Relaxed structures from a DFT study of these cases:
- an O vacancy with added N near the interface of amorphous HfO2 on amorphous InGa3Zn2O8
- an O vacancy near the interface of amorphous HfO2 on amorphous InGa3Zn2O8

They can include metastable forms and reference structures, such as a clean host or a free molecule. Learned potentials proposed many of the starting structures, and made any amorphous part.

A periodic cell (Ga30Hf40In10NO159Zn20, charge +4, net moment 1 μB), relaxed in HSE06:
260
Lattice="11 0 0 0 11 0 0 0 25.96" pbc="T T T"
O 6.367 8.254 0.026
Ga 0.881 4.813 0.209
O 0.602 1.241 0.362
Ga 1.847 9.243 0.586
O 4.537 5.668 0.683
O 0.682 7.841 0.744
O 4.351 10.916 0.667
O 10.262 5.757 0.941
O 3.51 8.392 0.931
Zn 4.784 1.843 0.985
In 9.751 2.363 1.117
O 7.667 9.901 1.368
Zn 7.277 0.803 1.744
O 1.848 5.422 1.709
O 7.226 5.792 1.67
Zn 7.106 7.882 1.843
In 9.756 9.773 1.898
O 1.004 10.253 1.922
Ga 1.4 1.199 2.118
O 3.151 1.942 2.148
O 6.223 2.552 2.146
Zn 5.76 4.514 2.099
Ga 4.536 9.704 2.12
Ga 0.527 6.696 2.287
O 9.095 7.731 2.331
O 0.599 2.934 2.387
O 9.338 0.797 2.5
Ga 8.916 5.507 2.534
In 3.476 6.696 2.484
O 8.896 3.636 2.553
Zn 2.655 3.755 2.703
O 5.245 7.992 2.883
O 5.777 10.983 3.018
O 1.719 7.787 3.164
O 4.267 4.839 3.358
O 3.334 10.103 3.447
O 10.602 5.697 3.549
Zn 7.573 2.775 3.638
Zn 4.06 0.944 3.676
Ga 1.508 9.594 3.725
Ga 0.209 3.982 3.887
O 1.182 0.659 4.047
O 10.313 9.57 4.023
O 8.17 5.995 4.263
In 10.105 0.73 4.513
In 9.084 7.869 4.492
Ga 6.767 10.559 4.48
O 1.939 4.197 4.57
Ga 5.496 7.782 4.727
O 7.131 8.796 4.678
O 3.501 6.806 4.871
O 8.043 0.876 4.952
O 10.289 2.876 5.029
O 6.63 3.489 5.099
Ga 3.511 4.962 5.164
O 3.715 1.865 5.266
Ga 7.237 5.119 5.536
O 1.666 9.272 5.593
O 5.914 6.35 5.753
O 5.912 0.125 6.008
In 1.951 1.102 5.982
Zn 5.11 2.785 6.15
Ga 2.802 7.968 6.08
O 4.612 8.584 6.36
O 10.842 0.23 6.543
O 9.756 7.808 6.456
Zn 0.037 9.235 6.649
Ga 7.487 0.989 6.767
Ga 10.525 3.282 6.793
O 4.129 4.422 6.856
Ga 4.782 10.262 7.125
O 1.131 2.52 7.285
O 10.523 5.029 7.291
O 7.939 5.132 7.269
O 3.092 10.942 7.419
Zn 5.687 7.125 7.461
O 6.359 2.223 7.572
O 9.15 2.224 7.556
Ga 9.13 6.538 7.621
O 2.101 7.353 7.67
O 8.343 10.668 7.826
Zn 0.978 5.826 8.069
Ga 9.971 0.545 8.173
O 7.418 7.537 8.312
In 7.771 3.516 8.593
O 5.821 10.263 8.638
O 0.47 9.751 8.663
Ga 4.291 4.557 8.763
Ga 7.487 9.31 8.88
Ga 2.261 10.248 8.909
Zn 1.921 2.415 8.954
O 4.599 6.506 8.98
Zn 5.598 1.322 9.161
O 3.861 2.793 9.25
O 10.216 6.857 9.194
Ga 2.86 7.296 9.406
O 2.361 5.358 9.454
O 3.512 9.059 9.559
O 6.129 4.486 9.685
O 2.154 0.683 10.032
O 10.009 0.9 9.999
O 7.282 1.932 10.017
Ga 10.776 8.634 9.993
O 8.989 9.232 10.163
In 6.357 6.516 10.297
O 8.88 4.148 10.427
O 0.947 2.978 10.576
Ga 9.587 5.854 10.646
O 1.38 7.768 10.612
O 6.429 8.712 10.584
Ga 4.857 9.754 10.72
O 5.002 0.571 10.837
Ga 8.414 0.829 10.926
Ga 1.722 4.558 11.028
Zn 0.599 0.514 11.114
In 3.543 1.916 11.238
Zn 7.133 3.445 11.316
O 8.194 6.793 11.303
O 0.094 5.313 11.597
O 3.402 4.018 11.689
Ga 7.988 8.724 11.715
In 10.252 3.103 11.928
O 0.258 9.683 11.867
O 5.26 6.387 12.068
O 7.888 10.614 12.202
O 8.471 2.038 12.39
O 4.336 9.198 12.398
Ga 1.217 8.121 12.487
Ga 3.912 5.409 12.708
O 0.144 1.39 12.842
O 2.964 1.029 12.997
O 2.294 6.464 12.962
N 6.346 3.424 13.157
O 10.629 7.422 13.243
Zn 5.626 7.947 13.176
O 1.287 3.786 13.37
O 7.509 8.335 13.46
Zn 10.635 10.522 13.489
O 9.61 4.262 13.628
O 5.992 2.276 13.711
Hf 0.205 5.531 13.731
Zn 3.427 10.23 13.665
Hf 7.696 0.786 13.937
Hf 1.673 2.018 14.128
O 6.716 4.274 14.112
O 1.955 8.712 14.215
Zn 8.932 7.649 14.452
O 4.095 5.326 14.554
O 9.196 10.77 14.774
Hf 3 7.083 14.95
O 4.869 8.005 15.014
O 0.796 0.151 15.064
O 6.197 10.881 15.106
O 8.621 2.212 15.255
O 9.661 6.063 15.304
O 3.473 2.517 15.412
Hf 8.571 4.253 15.376
O 1.364 5.832 15.423
O 3.36 10.537 15.592
Hf 5.112 3.943 15.677
O 0.75 2.514 15.954
Hf 10.184 1.121 16.13
Hf 6.041 9.083 16.216
Hf 4.697 0.829 16.288
O 7.784 8.207 16.333
Hf 1.423 9.623 16.328
O 6.858 5.086 16.4
O 2.626 7.89 16.732
O 10.846 8.049 16.709
O 5.926 2.426 16.773
Hf 0.019 6.009 16.918
O 9.803 4.305 17.009
Hf 2.292 3.082 17.21
O 4.112 4.253 17.347
O 10.613 10.479 17.328
O 5.476 10.521 17.678
O 5.366 7.791 17.772
Hf 9.219 8.77 17.766
O 3.688 1.695 17.919
O 9.68 1.798 17.953
O 1.427 4.726 17.962
Hf 6.666 6.272 17.989
O 2.354 10.131 17.993
O 8.124 10.402 18.247
Hf 3.406 8.224 18.612
O 1.332 2.073 18.652
O 8.338 7.05 18.693
Hf 5.269 3.017 18.82
Hf 10.422 3.523 18.893
O 10.685 5.951 18.942
O 5.969 4.962 19.227
Hf 9.889 0.276 19.331
O 1.543 7.781 19.272
Hf 2.729 0.583 19.44
O 3.619 6.396 19.546
Hf 6.563 0.093 19.564
O 10.032 9.034 19.586
O 6.961 2.222 19.65
O 8.811 4.378 19.81
Hf 1.608 5.789 19.934
O 4.756 1.06 20.037
O 3.53 9.586 20.123
O 0.786 10.926 20.216
O 9.976 2.063 20.43
O 4.171 3.498 20.408
O 0.67 4.007 20.481
Hf 9.394 6.265 20.479
O 8.33 0.111 20.656
Hf 0.776 8.939 20.764
O 6.245 9.712 20.994
O 2.446 1.65 21.216
Hf 4.589 5.35 21.19
Hf 7.769 3.301 21.321
O 0.238 6.841 21.334
O 8.199 7.595 21.404
Hf 0.596 2.229 21.598
O 2.565 5.664 21.728
O 6.552 4.877 21.794
O 5.29 7.172 21.945
Hf 4.425 9.078 21.943
Hf 8.197 9.567 21.99
Hf 4.276 2.056 22.08
O 2.299 8.482 22.139
O 10.313 9.5 22.12
O 8.965 5.218 22.219
O 6.304 2.18 22.434
O 4.304 10.993 22.561
O 4.213 4.014 22.886
Hf 7.184 6.567 22.897
O 8.744 2.695 22.991
Hf 1.646 6.79 23.147
O 0.484 3.411 23.181
O 0.485 0.884 23.265
O 7.221 8.601 23.539
O 8.723 10.67 23.669
Hf 9.657 4.317 23.939
O 0.337 8.186 24.032
O 4.312 8.905 24.049
Hf 10.744 10.151 23.972
O 3.203 1.701 24.065
Hf 7.152 2.108 24.409
O 5.834 5.916 24.424
O 3.142 6.351 24.39
O 0.326 5.743 24.494
O 8.621 6.335 24.509
Hf 3.944 10.843 24.603
O 6.101 0.244 24.674
Hf 1.289 2.168 24.703
Hf 4.161 4.438 24.831
O 1.931 10.224 24.996
O 8.037 3.83 25.088
Hf 7.497 9.894 25.236
O 5.434 2.938 25.36
Hf 10.197 7.283 25.44
Hf 4.673 7.412 25.388
O 2.346 3.804 25.489
O 10.692 3.445 25.564
O 9.629 9.309 25.642
Zn 7.251 5.439 25.77
O 8.211 1.212 25.926

A periodic cell (Ga30Hf40In10NO159Zn20, charge +3), relaxed in HSE06:
260
Lattice="11 0 0 0 11 0 0 0 25.96" pbc="T T T"
O 6.366 8.255 0.016
Ga 0.887 4.81 0.196
O 0.615 1.247 0.374
Ga 1.845 9.251 0.589
O 4.537 5.669 0.678
O 0.681 7.847 0.736
O 4.351 10.922 0.657
O 10.264 5.761 0.933
O 3.512 8.4 0.92
Zn 4.78 1.845 0.987
In 9.752 2.373 1.122
O 7.668 9.908 1.356
Zn 7.278 0.811 1.738
O 1.849 5.422 1.696
O 7.226 5.8 1.666
Zn 7.101 7.891 1.84
In 9.755 9.779 1.898
O 1.004 10.257 1.933
Ga 1.401 1.205 2.133
O 6.221 2.566 2.14
Zn 5.754 4.526 2.098
Ga 4.535 9.719 2.117
O 3.152 1.95 2.157
Ga 0.528 6.698 2.276
O 9.088 7.74 2.332
O 0.591 2.938 2.397
O 9.335 0.805 2.499
Ga 8.914 5.517 2.539
In 3.476 6.707 2.476
O 8.887 3.644 2.555
Zn 2.66 3.765 2.706
O 5.238 8.008 2.879
O 5.774 0.002 3.018
O 1.723 7.794 3.143
O 4.262 4.864 3.358
O 3.333 10.117 3.446
O 10.604 5.705 3.541
Zn 7.557 2.791 3.648
Zn 4.052 0.955 3.699
Ga 1.513 9.596 3.739
Ga 0.21 3.995 3.894
O 10.297 9.589 4.023
O 1.185 0.674 4.06
O 8.172 6.006 4.262
In 10.101 0.752 4.519
In 9.06 7.893 4.494
Ga 6.76 10.59 4.491
O 1.941 4.206 4.565
Ga 5.463 7.812 4.734
O 7.111 8.823 4.674
O 3.494 6.832 4.884
O 8.036 0.912 4.955
O 10.29 2.908 5.051
O 6.608 3.522 5.098
Ga 3.501 4.988 5.172
O 3.709 1.907 5.272
Ga 7.233 5.144 5.545
O 1.64 9.237 5.592
O 5.923 6.389 5.753
O 5.905 0.157 6.014
In 1.933 1.182 6.005
Ga 2.779 7.954 6.131
Zn 5.095 2.829 6.183
O 4.591 8.618 6.36
O 10.839 0.27 6.533
O 9.735 7.837 6.451
Zn 0.016 9.265 6.644
Ga 7.485 1.028 6.783
Ga 10.497 3.335 6.819
O 4.111 4.468 6.862
Ga 4.764 10.298 7.132
O 1.092 2.557 7.332
O 7.972 5.143 7.258
O 10.56 5.069 7.354
O 3.063 10.962 7.386
Zn 5.684 7.173 7.456
O 6.354 2.253 7.586
O 9.131 2.259 7.572
Ga 9.157 6.549 7.618
O 2.077 7.345 7.715
O 8.348 10.707 7.83
Ga 9.983 0.58 8.182
Zn 0.963 5.825 8.298
O 7.419 7.574 8.311
In 7.741 3.553 8.636
O 0.414 9.811 8.65
O 5.808 10.308 8.638
Ga 4.298 4.617 8.791
Ga 7.472 9.353 8.883
Ga 2.221 10.301 8.885
Zn 1.877 2.603 9.011
O 4.597 6.583 8.962
Zn 5.56 1.419 9.196
O 3.854 2.841 9.214
O 10.2 6.901 9.21
Ga 2.863 7.34 9.448
O 3.478 9.118 9.533
O 6.105 4.557 9.622
O 2.401 5.437 9.648
O 2.074 0.741 9.982
O 10.018 0.991 10.009
Ga 10.739 8.692 9.996
O 7.261 1.985 10.073
In 6.38 6.565 10.248
O 8.96 9.311 10.171
O 8.882 4.181 10.43
O 1.338 7.845 10.598
O 6.417 8.761 10.576
O 1.165 3.117 10.734
Ga 9.571 5.896 10.668
Ga 4.838 9.8 10.684
O 4.933 0.613 10.823
Ga 8.422 0.865 10.936
Zn 0.59 0.501 11.134
In 3.44 1.936 11.211
O 8.189 6.859 11.298
Ga 1.889 4.75 11.404
Zn 7.288 3.433 11.484
O 0.031 5.333 11.622
Ga 7.958 8.784 11.732
O 3.554 3.951 11.787
In 10.349 3.149 11.906
O 0.193 9.699 11.868
O 5.307 6.379 12.027
O 7.858 10.674 12.216
O 4.306 9.193 12.341
O 8.517 2.076 12.413
Ga 1.147 8.105 12.479
O 0.141 1.404 12.844
Ga 4.7 4.887 12.786
O 2.084 6.401 12.898
O 2.917 0.994 12.982
Zn 5.585 7.952 13.114
N 6.234 3.666 13.175
O 1.292 3.82 13.348
O 10.529 7.481 13.275
O 7.455 8.373 13.465
Zn 10.594 10.537 13.492
O 9.628 4.243 13.642
Zn 3.386 10.202 13.62
Hf 0.154 5.591 13.738
O 5.987 2.426 13.826
Hf 7.663 0.871 13.952
Hf 1.679 2.038 14.111
O 6.814 4.446 14.206
O 1.954 8.679 14.163
O 4.147 5.243 14.535
Zn 8.876 7.671 14.468
Hf 2.999 6.964 14.798
O 9.166 10.809 14.769
O 4.851 7.948 14.95
O 0.802 0.123 15.05
O 6.177 10.884 15.074
O 8.633 2.22 15.293
O 9.663 6.076 15.331
O 3.474 2.464 15.412
Hf 8.611 4.251 15.379
O 1.373 5.793 15.41
Hf 5.228 3.862 15.648
O 3.378 10.462 15.562
O 0.766 2.497 15.94
Hf 10.2 1.097 16.123
Hf 6.019 9.044 16.136
Hf 4.676 0.785 16.268
O 7.795 8.224 16.293
Hf 1.453 9.561 16.264
O 6.899 5 16.515
O 2.655 7.825 16.637
O 10.863 8.034 16.707
O 5.944 2.34 16.803
Hf 0.056 5.998 16.921
O 9.867 4.294 17.02
Hf 2.324 3.068 17.188
O 4.168 4.188 17.329
O 10.604 10.455 17.317
O 5.474 10.46 17.644
O 5.369 7.754 17.715
Hf 9.222 8.755 17.738
O 3.68 1.654 17.908
O 2.361 10.082 17.948
O 9.692 1.783 17.952
O 1.477 4.72 17.964
Hf 6.648 6.235 18.027
O 8.134 10.388 18.242
Hf 3.409 8.192 18.531
O 1.339 2.062 18.636
O 8.336 7.028 18.678
Hf 5.261 2.984 18.805
Hf 10.451 3.5 18.882
O 10.705 5.922 18.944
O 1.552 7.75 19.234
Hf 9.892 0.254 19.312
O 5.953 4.94 19.289
Hf 2.726 0.542 19.411
Hf 6.566 0.065 19.531
O 3.637 6.382 19.52
O 6.964 2.2 19.647
O 10.029 8.995 19.572
O 8.828 4.357 19.814
Hf 1.633 5.767 19.916
O 4.759 1.033 20.012
O 3.536 9.547 20.082
O 0.794 10.887 20.175
O 9.995 2.036 20.428
O 4.158 3.466 20.403
O 0.695 3.986 20.48
Hf 9.404 6.251 20.463
O 8.329 0.094 20.642
Hf 0.782 8.907 20.725
O 6.249 9.688 20.968
O 2.447 1.601 21.2
Hf 4.611 5.325 21.165
Hf 7.768 3.276 21.304
O 0.253 6.825 21.322
O 8.201 7.58 21.391
Hf 0.61 2.218 21.589
O 2.587 5.656 21.713
O 6.567 4.853 21.812
O 5.3 7.153 21.928
Hf 4.424 9.057 21.906
Hf 8.201 9.552 21.969
Hf 4.276 2.034 22.058
O 2.302 8.47 22.118
O 10.321 9.488 22.096
O 8.984 5.225 22.219
O 6.302 2.157 22.427
O 4.307 10.969 22.542
O 4.22 3.993 22.875
Hf 7.193 6.556 22.889
O 8.741 2.688 22.981
Hf 1.653 6.78 23.125
O 0.488 3.397 23.178
O 0.488 0.874 23.262
O 7.228 8.592 23.527
O 8.728 10.657 23.651
Hf 9.661 4.307 23.926
Hf 10.745 10.137 23.947
O 3.203 1.682 24.048
O 0.343 8.175 24.016
O 4.312 8.89 24.029
Hf 7.148 2.106 24.4
O 5.836 5.912 24.42
O 3.144 6.342 24.38
O 0.332 5.735 24.484
O 8.622 6.334 24.508
Hf 3.949 10.826 24.586
O 6.104 0.235 24.663
Hf 1.295 2.154 24.702
Hf 4.166 4.434 24.813
O 1.933 10.222 24.993
O 8.035 3.83 25.074
Hf 7.502 9.887 25.222
O 5.433 2.932 25.353
Hf 10.203 7.279 25.427
Hf 4.673 7.408 25.378
O 2.352 3.795 25.477
O 10.694 3.442 25.56
O 9.633 9.305 25.63
Zn 7.256 5.438 25.767
O 8.213 1.216 25.917

A periodic cell (Ga30Hf40In10NO159Zn20, charge +3, net moment 2 μB), relaxed in HSE06:
260
Lattice="11 0 0 0 11 0 0 0 25.96" pbc="T T T"
Ga 0.904 4.845 0.191
O 0.636 1.28 0.397
Ga 1.854 9.295 0.571
O 4.552 5.71 0.693
O 0.679 7.9 0.727
O 4.342 10.952 0.672
O 10.273 5.803 0.925
O 3.516 8.428 0.918
Zn 4.781 1.87 0.994
In 9.773 2.392 1.125
O 7.688 9.924 1.324
Zn 7.289 0.82 1.714
O 1.852 5.462 1.695
O 7.237 5.836 1.669
Zn 7.122 7.928 1.818
In 9.768 9.811 1.873
O 1.009 10.284 1.927
Ga 1.413 1.234 2.143
O 6.238 2.582 2.138
Zn 5.757 4.551 2.07
Ga 4.53 9.737 2.115
O 3.163 1.977 2.174
Ga 0.523 6.736 2.261
O 9.113 7.777 2.327
O 0.611 2.969 2.407
O 9.337 0.827 2.509
O 8.912 3.675 2.55
Ga 8.927 5.546 2.521
In 3.48 6.732 2.462
Zn 2.652 3.796 2.7
O 5.248 8.031 2.87
O 5.787 0.01 3.007
O 1.719 7.816 3.148
O 4.268 4.88 3.353
O 10.61 5.737 3.538
O 3.334 10.128 3.453
Zn 7.574 2.817 3.619
Zn 4.067 0.965 3.687
Ga 1.501 9.617 3.725
Ga 0.206 4.023 3.894
O 10.316 9.61 4.021
O 1.179 0.689 4.061
O 8.184 6.033 4.256
In 10.102 0.762 4.528
In 9.093 7.908 4.486
Ga 6.772 10.59 4.473
O 1.939 4.239 4.569
Ga 5.489 7.824 4.715
O 7.133 8.826 4.67
O 3.492 6.856 4.872
O 8.043 0.899 4.967
O 10.28 2.916 5.032
O 6.636 3.529 5.084
Ga 3.508 5.012 5.152
O 3.718 1.871 5.284
Ga 7.239 5.161 5.519
O 1.647 9.301 5.594
O 5.909 6.386 5.731
O 5.905 0.142 6
In 1.942 1.129 5.994
Zn 5.11 2.829 6.127
Ga 2.795 8.01 6.091
O 4.607 8.622 6.357
O 9.753 7.85 6.456
O 10.828 0.278 6.582
Zn 0.022 9.286 6.67
Ga 7.469 1 6.775
Ga 10.522 3.325 6.796
O 4.131 4.46 6.833
Ga 4.765 10.3 7.125
O 1.144 2.584 7.26
O 10.514 5.075 7.288
O 7.93 5.18 7.257
Zn 5.684 7.156 7.443
O 3.065 10.951 7.427
O 6.352 2.257 7.55
O 9.16 2.264 7.576
Ga 9.11 6.592 7.624
O 2.088 7.428 7.693
O 8.331 10.697 7.84
Zn 0.948 5.904 8.08
Ga 9.939 0.586 8.23
O 7.403 7.591 8.296
In 7.759 3.549 8.564
O 5.795 10.332 8.64
Ga 4.277 4.586 8.737
O 0.431 9.791 8.693
Zn 1.882 2.437 8.944
O 4.58 6.544 8.946
Ga 7.458 9.355 8.902
Ga 2.236 10.258 8.923
Zn 5.549 1.387 9.152
O 3.832 2.816 9.216
O 10.205 6.893 9.199
O 2.341 5.4 9.442
Ga 2.861 7.334 9.429
O 6.104 4.524 9.63
O 3.503 9.103 9.606
O 2.089 0.702 10.024
O 7.267 1.937 9.98
Ga 10.749 8.672 10.032
O 9.93 0.941 10.077
O 8.961 9.265 10.185
In 6.319 6.558 10.283
O 8.895 4.142 10.393
O 0.932 2.987 10.575
Ga 9.572 5.862 10.638
O 1.371 7.812 10.629
O 6.425 8.78 10.57
Ga 4.858 9.823 10.751
O 4.975 0.654 10.854
Ga 8.317 0.854 11.019
Ga 1.691 4.581 11.002
Zn 0.558 0.509 11.15
In 3.457 1.95 11.218
Zn 7.131 3.433 11.263
O 8.158 6.794 11.251
O 3.38 4.048 11.645
O 0.08 5.329 11.583
Ga 7.968 8.748 11.73
In 10.179 3.09 11.908
O 0.171 9.679 11.887
O 5.084 6.624 11.954
O 7.843 10.635 12.295
O 8.198 2.122 12.465
Ga 1.178 8.132 12.508
O 4.415 9.342 12.46
Ga 3.913 5.457 12.623
O 10.981 1.384 12.84
N 6.286 4.302 12.799
O 2.833 1.02 12.932
O 2.272 6.443 12.947
Zn 5.628 8.041 13.242
O 10.622 7.399 13.263
O 1.258 3.725 13.356
O 7.543 8.243 13.437
Zn 10.403 10.529 13.47
O 9.616 4.245 13.59
Hf 0.255 5.503 13.722
Zn 3.372 10.27 13.685
O 6.775 4.521 13.908
Hf 7.495 0.846 14.103
Hf 1.589 1.966 14.15
O 1.992 8.703 14.178
O 4.149 5.301 14.467
Zn 8.93 7.554 14.49
O 9.024 10.789 14.831
O 5.841 2.045 14.866
Hf 3.061 7.095 14.92
O 0.631 0.079 15.033
O 4.909 7.942 15.065
O 6.194 10.575 15.2
O 8.596 2.216 15.304
O 9.803 5.971 15.293
O 3.303 2.56 15.364
Hf 5.08 3.827 15.434
Hf 8.671 4.217 15.398
O 1.457 5.795 15.402
O 3.175 10.668 15.572
O 0.677 2.444 15.982
Hf 10.101 1.071 16.15
Hf 4.752 0.715 16.257
O 7.876 7.745 16.303
Hf 1.409 9.609 16.305
O 6.893 4.717 16.362
Hf 6.197 8.914 16.4
O 2.654 7.904 16.694
O 10.864 7.995 16.685
Hf 0.136 5.978 16.911
O 9.866 4.277 17.037
Hf 2.288 2.978 17.192
O 4.378 3.91 17.261
O 10.45 10.43 17.339
O 4.942 9.988 17.636
O 6.122 1.381 17.656
O 5.444 7.448 17.755
Hf 9.182 8.622 17.753
O 3.6 1.583 17.878
O 1.614 4.717 17.929
Hf 6.794 6.035 17.93
O 7.59 9.861 17.876
O 9.607 1.741 17.996
O 2.196 10.1 18.019
Hf 3.562 8.281 18.503
O 1.22 1.994 18.64
O 8.383 6.928 18.749
Hf 5.319 2.871 18.882
Hf 10.443 3.46 18.917
O 10.769 5.886 18.929
O 6.038 4.85 19.244
O 1.66 7.742 19.221
Hf 6.569 0.118 19.317
Hf 10.149 0.247 19.324
Hf 2.78 0.515 19.446
O 3.709 6.39 19.519
O 10.123 9.001 19.489
O 8.867 4.339 19.85
O 7.004 2.203 19.882
Hf 1.713 5.775 19.877
O 4.767 1.021 20.039
O 3.512 9.565 20.124
O 0.898 10.882 20.294
O 8.398 10.922 20.259
O 4.202 3.466 20.437
O 10.051 1.996 20.475
O 0.723 3.993 20.461
Hf 9.463 6.235 20.478
Hf 0.881 8.866 20.706
O 6.253 9.756 20.924
Hf 4.641 5.356 21.135
O 2.487 1.65 21.2
O 0.306 6.84 21.302
Hf 7.774 3.328 21.378
O 8.26 7.598 21.385
Hf 0.663 2.262 21.614
O 2.619 5.662 21.7
O 6.58 4.915 21.814
O 5.322 7.185 21.927
Hf 4.492 9.104 21.91
Hf 8.175 9.58 21.854
O 10.322 9.523 22.006
Hf 4.306 2.065 22.088
O 2.345 8.469 22.14
O 9.012 5.241 22.239
O 6.312 2.224 22.536
O 4.337 0.006 22.567
O 4.233 4.028 22.891
Hf 7.201 6.608 22.88
O 8.771 2.71 23.038
Hf 1.684 6.788 23.112
O 0.521 3.437 23.202
O 0.5 0.907 23.276
O 7.198 8.646 23.455
O 8.707 10.68 23.552
Hf 10.712 10.158 23.853
Hf 9.68 4.333 23.953
O 0.347 8.2 23.966
O 4.342 8.923 24.035
O 3.222 1.718 24.064
O 5.848 5.944 24.421
O 3.159 6.367 24.39
Hf 7.16 2.156 24.452
O 0.352 5.769 24.488
O 8.627 6.394 24.505
Hf 3.957 10.853 24.596
O 6.121 0.276 24.71
Hf 1.314 2.174 24.72
Hf 4.178 4.463 24.813
O 1.96 10.26 24.984
O 8.06 3.88 25.119
Hf 7.516 9.903 25.168
O 5.444 2.981 25.398
Hf 10.224 7.323 25.398
Hf 4.686 7.438 25.372
O 2.369 3.821 25.494
O 10.719 3.469 25.576
O 9.633 9.347 25.567
Zn 7.27 5.501 25.764
O 8.266 1.234 25.918
O 6.4 8.271 25.942
